Relaxed crystal structures

Sr6Ru3O14 (P3), relaxed in r2SCAN:
{"group": "P3", "cell": {"a": 8.829, "c": 5.29}, "sites": [["Sr", "3d", 0.0059, 0.4467, 0], ["Sr", "3d", 0.2981, 0.211, 0.4626], ["Ru", "1a", 0, 0, 0.0144], ["Ru", "1b", "1/3", "2/3", 0.5598], ["Ru", "1c", "2/3", "1/3", 0.6523], ["O", "1a", 0, 0, 0.6785], ["O", "1b", "1/3", "2/3", 0.224], ["O", "3d", 0.0636, 0.2077, 0.1752], ["O", "3d", 0.2004, 0.7431, 0.7002], ["O", "3d", 0.4549, 0.2598, 0.8644], ["O", "3d", 0.5258, 0.1204, 0.4464]]}

NaLa2RuO6 (P21/c), relaxed in r2SCAN:
{"group": "P2_1/c", "cell": {"a": 5.604, "b": 5.929, "c": 9.745, "beta": 124.61}, "sites": [["Na", "2a", 0, 0, 0], ["La", "4e", 0.2317, 0.0641, 0.7476], ["Ru", "2d", 0.5, 0, 0.5], ["O", "4e", 0.1657, 0.1759, 0.4518], ["O", "4e", 0.2692, 0.7221, 0.4393], ["O", "4e", 0.3748, 0.041, 0.2693]]}

NaCaLaRuO6 (Pc), relaxed in r2SCAN:
{"group": "Pc", "cell": {"a": 5.534, "b": 5.862, "c": 9.702, "beta": 125.6}, "sites": [["Ca", "2a", 0, 0.1797, 0], ["Na", "2a", 0.2671, 0.2466, 0.746], ["La", "2a", 0.5282, 0.3176, 0.4907], ["Ru", "2a", 0.7649, 0.2463, 0.2443], ["O", "2a", 0.0983, 0.2048, 0.4738], ["O", "2a", 0.4245, 0.2883, 0.0177], ["O", "2a", 0.5318, 0.0731, 0.2968], ["O", "2a", 0.6673, 0.475, 0.8065], ["O", "2a", 0.8707, 0.0248, 0.6836], ["O", "2a", 0.9991, 0.4221, 0.1923]]}

Ca3RuO6 (P21/c), relaxed in r2SCAN:
{"group": "P2_1/c", "cell": {"a": 5.511, "b": 5.788, "c": 9.662, "beta": 124.91}, "sites": [["Ca", "2a", 0, 0, 0], ["Ca", "4e", 0.2264, 0.0632, 0.7461], ["Ru", "2d", 0.5, 0, 0.5], ["O", "4e", 0.1625, 0.1791, 0.4445], ["O", "4e", 0.2633, 0.7242, 0.4312], ["O", "4e", 0.3905, 0.0478, 0.2749]]}

Ca3RuO6 (P21/c), relaxed in r2SCAN+U:
{"group": "P2_1/c", "cell": {"a": 5.527, "b": 5.786, "c": 9.655, "beta": 124.92}, "sites": [["Ca", "2a", 0, 0, 0], ["Ca", "4e", 0.2248, 0.0637, 0.7456], ["Ru", "2d", 0.5, 0, 0.5], ["O", "4e", 0.1599, 0.1811, 0.4421], ["O", "4e", 0.2643, 0.7251, 0.4316], ["O", "4e", 0.3913, 0.0463, 0.2746]]}
